Relaxed structures: Cmce P(010) on Cmc21 Si2N2O(010)

6 cells of P(010) on 2 of Si2N2O(010), with [001] along [100]; the film is strained by −1.0% and −1.7% in the plane and +0.6% along its normal. The learned potential PET-MAD placed the film on the substrate, for up to three pairs of terminations. DFT then relaxed up to 6 Å on each side of the interface, with the rest of the substrate held and the rest of the film rigid, and the same atoms of each slab alone.

The interface (N56O28P120Si56), relaxed in r2SCAN+rVV10:
260
Lattice="0 8.8743 0 -9.6977 0 0 0 0 57.6" pbc="T T F"
N -6.551 2.575 7.032
N -1.703 2.575 7.032
O -9.278 4.437 7.017
O -4.429 4.437 7.017
N -6.549 6.303 7.028
N -1.7 6.303 7.028
Si -5.048 2.983 7.388
Si -0.199 2.983 7.388
Si -5.047 5.891 7.388
Si -0.198 5.891 7.388
O -7.172 0.001 7.925
O -2.323 0.001 7.925
Si -7.257 1.605 8.196
Si -2.408 1.605 8.196
Si -7.256 7.27 8.194
Si -2.407 7.27 8.194
N -8.926 2.058 8.412
N -4.077 2.058 8.412
N -8.926 6.817 8.41
N -4.077 6.817 8.41
N -6.528 1.896 9.779
N -1.68 1.896 9.779
N -6.528 6.978 9.779
N -1.679 6.978 9.779
Si -4.851 1.571 9.908
Si -0.002 1.571 9.908
Si -4.85 7.303 9.905
Si -0.001 7.303 9.905
O -9.392 0 10.149
O -4.543 0 10.149
O -7.032 4.436 10.65
O -2.184 4.436 10.65
Si -7.271 2.857 10.993
Si -2.422 2.857 10.993
Si -7.271 6.016 10.993
Si -2.422 6.016 10.993
N -8.947 2.496 11.15
N -4.098 2.496 11.15
N -8.947 6.38 11.15
N -4.098 6.38 11.15
N -6.524 2.507 12.511
N -1.675 2.507 12.511
N -6.524 6.367 12.511
N -1.675 6.367 12.511
Si -4.85 2.869 12.658
Si -0.001 2.869 12.658
Si -4.85 6.005 12.658
Si -0.001 6.005 12.658
O -9.443 4.437 12.998
O -4.594 4.437 12.998
O -7.019 0 13.402
O -2.17 0 13.402
Si -7.274 1.568 13.743
Si -2.425 1.568 13.743
Si -7.274 7.306 13.743
Si -2.425 7.306 13.743
N -8.948 1.93 13.89
N -4.1 1.93 13.89
N -8.948 6.944 13.89
N -4.1 6.944 13.89
N -6.524 1.93 15.255
N -1.675 1.93 15.255
N -6.524 6.944 15.255
N -1.675 6.944 15.255
Si -4.85 1.568 15.403
Si -0.001 1.568 15.403
Si -4.85 7.306 15.403
Si -0.001 7.306 15.403
O -9.443 0 15.743
O -4.594 0 15.743
O -7.019 4.437 16.147
O -2.17 4.437 16.147
Si -7.274 2.869 16.487
Si -2.425 2.869 16.487
Si -7.274 6.005 16.487
Si -2.425 6.005 16.487
N -8.948 2.507 16.635
N -4.1 2.507 16.635
N -8.948 6.367 16.635
N -4.1 6.367 16.635
N -6.524 2.507 18
N -1.675 2.507 18
N -6.524 6.367 18
N -1.675 6.367 18
Si -4.85 2.869 18.147
Si -0.001 2.869 18.147
Si -4.85 6.005 18.147
Si -0.001 6.005 18.147
O -9.443 4.437 18.488
O -4.594 4.437 18.488
O -7.019 0 18.892
O -2.17 0 18.892
Si -7.274 1.568 19.232
Si -2.425 1.568 19.232
Si -7.274 7.306 19.232
Si -2.425 7.306 19.232
N -8.948 1.93 19.38
N -4.1 1.93 19.38
N -8.948 6.944 19.38
N -4.1 6.944 19.38
N -6.521 6.946 20.748
N -6.539 1.911 20.753
N -1.687 1.949 20.75
N -1.66 6.954 20.753
Si -4.855 1.568 20.887
Si -0.016 1.575 20.888
Si -9.688 7.321 20.899
Si -4.839 7.304 20.89
O -9.445 0.013 21.229
O -4.582 -0.001 21.243
O -7.089 4.423 21.551
O -2.067 4.462 21.723
Si -7.307 2.869 21.966
Si -2.448 2.902 21.979
Si -7.279 5.979 21.954
Si -2.386 6.03 22.01
N -8.979 2.496 22.138
N -4.128 2.583 22.054
N -4.072 6.305 22.051
N -8.933 6.419 22.17
N -6.568 2.537 23.488
N -1.714 2.499 23.516
N -6.485 6.245 23.458
Si -4.871 2.841 23.617
Si -0.041 2.871 23.644
Si -4.79 5.97 23.586
N -1.635 6.48 23.561
Si -9.668 6.034 23.686
O -4.553 4.406 23.95
O -9.501 4.446 23.962
O -7.06 8.798 24.112
O -2.054 0.059 24.646
Si -7.315 1.46 24.607
Si -2.622 1.588 24.649
Si -7.107 7.278 24.641
N -4.241 1.764 24.705
N -4.189 7.044 24.704
Si -2.59 7.401 24.697
N -8.954 1.97 24.877
N -8.761 6.812 24.979
P -9.004 2.408 26.647
P -8.962 6.638 26.695
P -4.145 5.453 26.848
P -7.138 1.248 26.857
P -0.925 5.187 26.89
P -5.969 6.77 26.861
P -2.329 2.035 27.023
P -7.365 5.078 27
P -2.398 6.798 27.023
P -4.167 0.799 27.172
P -5.48 2.609 27.154
P -0.657 0.675 27.257
P -2.478 3.229 29.016
P -0.774 4.59 29.092
P -4.064 4.739 29.059
P -5.82 7.545 29.098
P -8.934 3.064 29.232
P -7.378 4.584 29.217
P -2.44 7.564 29.199
P -4.137 0.077 29.272
P -5.644 3.203 29.291
P -7.371 0.158 29.393
P -0.805 0.157 29.416
P -8.864 7.574 29.421
P -8.915 0.958 32.484
P -5.683 0.958 32.484
P -2.45 0.958 32.484
P -7.299 2.433 32.484
P -4.066 2.433 32.484
P -0.834 2.433 32.484
P -8.915 5.396 32.484
P -5.683 5.396 32.484
P -2.45 5.396 32.484
P -7.299 6.87 32.484
P -4.066 6.87 32.484
P -0.834 6.87 32.484
P -8.915 0.214 34.609
P -5.682 0.214 34.609
P -2.45 0.214 34.609
P -7.299 3.177 34.609
P -4.066 3.177 34.609
P -0.834 3.177 34.609
P -8.915 4.651 34.609
P -5.682 4.651 34.609
P -2.45 4.651 34.609
P -7.299 7.614 34.609
P -4.066 7.614 34.609
P -0.834 7.614 34.609
P -7.299 0.958 37.844
P -4.066 0.958 37.844
P -0.834 0.958 37.844
P -8.915 2.433 37.844
P -5.683 2.433 37.844
P -2.45 2.433 37.844
P -7.299 5.396 37.844
P -4.066 5.396 37.844
P -0.834 5.396 37.844
P -8.915 6.87 37.844
P -5.683 6.87 37.844
P -2.45 6.87 37.844
P -7.299 0.214 39.968
P -4.066 0.214 39.968
P -0.834 0.214 39.968
P -8.915 3.177 39.968
P -5.683 3.177 39.968
P -2.45 3.177 39.968
P -7.299 4.651 39.968
P -4.066 4.651 39.968
P -0.834 4.651 39.968
P -8.915 7.614 39.968
P -5.683 7.614 39.968
P -2.45 7.614 39.968
P -8.915 0.958 43.203
P -5.683 0.958 43.203
P -2.45 0.958 43.203
P -7.299 2.433 43.204
P -4.066 2.433 43.204
P -0.834 2.433 43.204
P -8.915 5.396 43.203
P -5.683 5.396 43.203
P -2.45 5.396 43.203
P -7.299 6.87 43.204
P -4.066 6.87 43.204
P -0.834 6.87 43.204
P -8.915 0.214 45.328
P -5.682 0.214 45.328
P -2.45 0.214 45.328
P -7.299 3.177 45.328
P -4.066 3.177 45.328
P -0.834 3.177 45.328
P -8.915 4.651 45.328
P -5.682 4.651 45.328
P -2.45 4.651 45.328
P -7.299 7.614 45.328
P -4.066 7.614 45.328
P -0.834 7.614 45.328
P -7.307 1.008 48.547
P -4.074 1.008 48.547
P -0.842 1.008 48.547
P -7.307 5.445 48.547
P -4.074 5.445 48.547
P -0.842 5.445 48.547
P -8.924 2.478 48.552
P -5.691 2.478 48.552
P -2.459 2.478 48.552
P -8.924 6.915 48.552
P -5.691 6.915 48.552
P -2.459 6.915 48.552
P -7.306 0.256 50.65
P -4.074 0.256 50.65
P -0.841 0.256 50.65
P -8.923 3.229 50.657
P -5.69 3.229 50.657
P -2.458 3.229 50.657
P -7.306 4.693 50.65
P -4.074 4.693 50.65
P -0.841 4.693 50.65
P -8.923 7.666 50.657
P -5.69 7.666 50.657
P -2.458 7.666 50.657

The strained slab of Cmce P(010) alone (P120), relaxed in r2SCAN+rVV10:
120
Lattice="0 8.8743 0 -9.6977 0 0 0 0 38.4" pbc="T T F"
P -7.313 1.203 7.425
P -4.081 1.204 7.425
P -0.849 1.204 7.425
P -8.93 2.677 7.429
P -5.697 2.677 7.429
P -2.465 2.677 7.429
P -7.311 5.64 7.424
P -4.079 5.642 7.425
P -0.847 5.641 7.424
P -8.927 7.113 7.43
P -5.696 7.114 7.429
P -2.462 7.114 7.428
P -7.313 0.46 9.557
P -4.081 0.46 9.557
P -0.848 0.461 9.557
P -8.928 3.417 9.562
P -5.694 3.417 9.563
P -2.462 3.418 9.561
P -7.311 4.896 9.556
P -4.079 4.898 9.557
P -0.846 4.899 9.557
P -8.93 7.855 9.562
P -5.697 7.854 9.563
P -2.464 7.855 9.561
P -8.923 1.105 12.777
P -5.69 1.105 12.777
P -2.458 1.105 12.777
P -7.306 2.58 12.777
P -4.074 2.58 12.777
P -0.841 2.58 12.777
P -8.923 5.543 12.777
P -5.69 5.543 12.777
P -2.458 5.543 12.777
P -7.306 7.017 12.777
P -4.074 7.017 12.777
P -0.841 7.017 12.777
P -8.922 0.361 14.901
P -5.69 0.361 14.901
P -2.457 0.361 14.901
P -7.306 3.324 14.901
P -4.074 3.324 14.901
P -0.841 3.324 14.901
P -8.922 4.798 14.901
P -5.69 4.798 14.901
P -2.457 4.798 14.901
P -7.306 7.761 14.901
P -4.074 7.761 14.901
P -0.841 7.761 14.901
P -7.306 1.105 18.136
P -4.074 1.105 18.136
P -0.841 1.105 18.136
P -8.922 2.58 18.137
P -5.69 2.58 18.137
P -2.457 2.58 18.137
P -7.306 5.543 18.136
P -4.074 5.543 18.136
P -0.841 5.543 18.136
P -8.922 7.017 18.137
P -5.69 7.017 18.137
P -2.457 7.017 18.137
P -7.306 0.361 20.261
P -4.073 0.361 20.261
P -0.841 0.361 20.261
P -8.922 3.324 20.261
P -5.69 3.324 20.261
P -2.457 3.324 20.261
P -7.306 4.798 20.261
P -4.073 4.798 20.261
P -0.841 4.798 20.261
P -8.922 7.761 20.261
P -5.69 7.761 20.261
P -2.457 7.761 20.261
P -8.923 1.105 23.496
P -5.69 1.105 23.496
P -2.458 1.105 23.496
P -7.306 2.58 23.496
P -4.074 2.58 23.496
P -0.841 2.58 23.496
P -8.923 5.543 23.496
P -5.69 5.543 23.496
P -2.458 5.543 23.496
P -7.306 7.017 23.496
P -4.074 7.017 23.496
P -0.841 7.017 23.496
P -8.922 0.361 25.62
P -5.69 0.361 25.62
P -2.457 0.361 25.62
P -7.306 3.324 25.62
P -4.074 3.324 25.62
P -0.841 3.324 25.62
P -8.922 4.798 25.62
P -5.69 4.798 25.62
P -2.457 4.798 25.62
P -7.306 7.761 25.62
P -4.074 7.761 25.62
P -0.841 7.761 25.62
P -7.314 1.155 28.839
P -4.081 1.155 28.839
P -0.849 1.155 28.839
P -8.931 2.625 28.845
P -5.698 2.625 28.845
P -2.466 2.625 28.845
P -7.314 5.592 28.839
P -4.081 5.592 28.839
P -0.849 5.592 28.839
P -8.931 7.062 28.845
P -5.698 7.062 28.845
P -2.466 7.062 28.845
P -7.314 0.403 30.943
P -4.081 0.403 30.943
P -0.849 0.403 30.943
P -8.93 3.376 30.95
P -5.697 3.376 30.95
P -2.465 3.376 30.95
P -7.314 4.84 30.943
P -4.081 4.84 30.943
P -0.849 4.84 30.943
P -8.93 7.813 30.95
P -5.697 7.813 30.95
P -2.465 7.813 30.95

The interface (N56O28P120Si56), relaxed in r2SCAN+rVV10:
260
Lattice="0 8.8743 0 -9.6977 0 0 0 0 57.6" pbc="T T F"
O -6.757 0.002 6.637
O -1.908 0.002 6.637
N -8.96 1.727 7.18
N -4.111 1.727 7.18
N -8.959 7.149 7.181
N -4.11 7.149 7.181
Si -7.415 1.341 7.31
Si -2.566 1.341 7.31
Si -7.413 7.535 7.307
Si -2.564 7.535 7.307
N -6.498 1.956 8.554
N -1.649 1.956 8.554
N -6.497 6.92 8.552
N -1.649 6.92 8.552
Si -9.667 1.547 8.688
Si -4.818 1.547 8.688
Si -9.666 7.331 8.688
Si -4.817 7.331 8.688
O -9.58 0.002 9.248
O -4.731 0.002 9.248
O -6.981 4.438 9.441
O -2.132 4.438 9.441
Si -7.281 2.892 9.794
Si -2.432 2.892 9.794
Si -7.281 5.984 9.795
Si -2.433 5.984 9.795
N -8.947 2.534 9.922
N -4.098 2.534 9.922
N -8.948 6.344 9.922
N -4.099 6.344 9.922
N -6.524 2.513 11.292
N -1.675 2.513 11.292
N -6.523 6.363 11.291
N -1.674 6.363 11.291
Si -4.849 2.872 11.436
Si 0 2.872 11.436
Si -4.849 6.002 11.437
Si 0 6.002 11.437
O -9.451 4.437 11.793
O -4.603 4.437 11.793
O -7.019 0 12.177
O -2.17 0 12.177
Si -7.274 1.568 12.518
Si -2.425 1.568 12.518
Si -7.274 7.306 12.518
Si -2.425 7.306 12.518
N -8.948 1.93 12.665
N -4.1 1.93 12.665
N -8.948 6.944 12.665
N -4.1 6.944 12.665
N -6.524 1.93 14.03
N -1.675 1.93 14.03
N -6.524 6.944 14.03
N -1.675 6.944 14.03
Si -4.85 1.568 14.178
Si -0.001 1.568 14.178
Si -4.85 7.306 14.178
Si -0.001 7.306 14.178
O -9.443 0 14.518
O -4.594 0 14.518
O -7.019 4.437 14.922
O -2.17 4.437 14.922
Si -7.274 2.869 15.262
Si -2.425 2.869 15.262
Si -7.274 6.005 15.262
Si -2.425 6.005 15.262
N -8.948 2.507 15.41
N -4.1 2.507 15.41
N -8.948 6.367 15.41
N -4.1 6.367 15.41
N -6.524 2.507 16.775
N -1.675 2.507 16.775
N -6.524 6.367 16.775
N -1.675 6.367 16.775
Si -4.85 2.869 16.922
Si -0.001 2.869 16.922
Si -4.85 6.005 16.922
Si -0.001 6.005 16.922
O -9.443 4.437 17.263
O -4.594 4.437 17.263
O -7.019 0 17.666
O -2.17 0 17.666
Si -7.274 1.568 18.007
Si -2.425 1.568 18.007
Si -7.274 7.306 18.007
Si -2.425 7.306 18.007
N -8.948 1.93 18.154
N -4.1 1.93 18.154
N -8.948 6.944 18.154
N -4.1 6.944 18.154
N -6.524 1.93 19.519
N -1.675 1.93 19.519
N -6.524 6.944 19.519
N -1.675 6.944 19.519
Si -4.85 1.568 19.667
Si -0.001 1.568 19.667
Si -4.85 7.306 19.667
Si -0.001 7.306 19.667
O -9.445 0.001 20.012
O -4.597 0.001 20.003
O -7.021 4.438 20.381
O -2.179 4.439 20.434
Si -7.271 2.877 20.742
Si -7.268 5.999 20.744
Si -2.425 2.863 20.761
Si -2.423 6.017 20.769
N -8.948 2.515 20.887
N -4.097 2.493 20.908
N -8.945 6.366 20.895
N -4.091 6.397 20.922
N -6.513 2.531 22.258
N -1.683 2.491 22.278
N -6.503 6.343 22.252
N -1.68 6.374 22.287
Si -4.849 2.897 22.399
Si -0.026 2.895 22.373
Si -4.838 5.997 22.423
Si -0.02 5.989 22.387
O -9.453 4.438 22.728
O -4.558 4.442 22.728
O -7.208 8.867 22.858
O -2.385 8.86 23.068
Si -7.282 1.521 23.43
Si -7.271 7.335 23.433
Si -2.405 1.548 23.555
N -8.922 2.015 23.605
N -8.912 6.859 23.622
Si -2.393 7.302 23.58
N -4.075 2.046 23.703
N -4.066 6.821 23.754
Si -0.049 1.453 24.937
Si -4.996 1.456 24.966
N -6.603 1.679 24.965
N -1.636 1.742 25.043
N -1.577 7.078 25.044
N -6.6 7.15 24.955
Si -9.674 7.395 25.014
Si -5 7.408 25.041
O -9.079 0.016 25.315
O -4.378 0.009 25.388
P -6.94 5.18 27.073
P -8.695 6.542 27.219
P -6.942 0.536 27.336
P -8.683 1.919 27.344
P -5.2 6.537 27.346
P -0.607 5.053 27.398
P -5.197 1.904 27.478
P -3.638 5.021 27.457
P -2.144 6.649 27.508
P -0.625 0.523 27.816
P -2.129 2.102 27.755
P -3.595 0.497 27.909
P -6.974 4.438 29.25
P -8.541 2.925 29.361
P -8.536 7.238 29.443
P -5.396 2.94 29.456
P -0.446 4.405 29.546
P -5.401 7.243 29.545
P -6.978 8.757 29.527
P -3.757 4.384 29.604
P -2.092 2.954 29.816
P -2.1 7.092 29.794
P -0.482 8.61 29.886
P -3.725 8.593 29.974
P -8.572 0.675 32.9
P -5.34 0.675 32.9
P -2.107 0.675 32.9
P -6.956 2.149 32.9
P -3.724 2.149 32.9
P -0.491 2.149 32.9
P -8.572 5.112 32.9
P -5.34 5.112 32.9
P -2.107 5.112 32.9
P -6.956 6.586 32.9
P -3.724 6.586 32.9
P -0.491 6.586 32.9
P -6.956 2.893 35.024
P -3.723 2.893 35.024
P -0.491 2.893 35.024
P -8.572 4.368 35.024
P -5.34 4.368 35.024
P -2.107 4.368 35.024
P -6.956 7.33 35.024
P -3.723 7.33 35.024
P -0.491 7.33 35.024
P -8.572 8.805 35.024
P -5.34 8.805 35.024
P -2.107 8.805 35.024
P -6.956 0.675 38.259
P -3.724 0.675 38.259
P -0.491 0.675 38.259
P -8.572 2.149 38.259
P -5.34 2.149 38.259
P -2.107 2.149 38.259
P -6.956 5.112 38.259
P -3.724 5.112 38.259
P -0.491 5.112 38.259
P -8.572 6.586 38.259
P -5.34 6.586 38.259
P -2.107 6.586 38.259
P -8.572 2.893 40.383
P -5.34 2.893 40.383
P -2.107 2.893 40.383
P -6.956 4.368 40.383
P -3.723 4.368 40.383
P -0.491 4.368 40.383
P -8.572 7.33 40.383
P -5.34 7.33 40.383
P -2.107 7.33 40.383
P -6.956 8.805 40.383
P -3.723 8.805 40.383
P -0.491 8.805 40.383
P -8.572 0.675 43.619
P -5.34 0.675 43.619
P -2.107 0.675 43.619
P -6.956 2.149 43.619
P -3.724 2.149 43.619
P -0.491 2.149 43.619
P -8.572 5.112 43.619
P -5.34 5.112 43.619
P -2.107 5.112 43.619
P -6.956 6.586 43.619
P -3.724 6.586 43.619
P -0.491 6.586 43.619
P -6.956 2.893 45.743
P -3.723 2.893 45.743
P -0.491 2.893 45.743
P -8.572 4.368 45.743
P -5.34 4.368 45.743
P -2.107 4.368 45.743
P -6.956 7.33 45.743
P -3.723 7.33 45.743
P -0.491 7.33 45.743
P -8.572 8.805 45.743
P -5.34 8.805 45.743
P -2.107 8.805 45.743
P -6.964 0.724 48.962
P -3.731 0.724 48.962
P -0.499 0.724 48.962
P -8.581 2.194 48.967
P -5.348 2.194 48.967
P -2.116 2.194 48.967
P -6.964 5.161 48.962
P -3.731 5.161 48.962
P -0.499 5.161 48.962
P -8.581 6.632 48.967
P -5.348 6.632 48.967
P -2.116 6.632 48.967
P -8.58 2.946 51.072
P -5.347 2.946 51.072
P -2.115 2.946 51.072
P -6.963 4.41 51.065
P -3.731 4.41 51.065
P -0.498 4.41 51.065
P -8.58 7.383 51.072
P -5.347 7.383 51.072
P -2.115 7.383 51.072
P -6.963 8.847 51.065
P -3.731 8.847 51.065
P -0.498 8.847 51.065
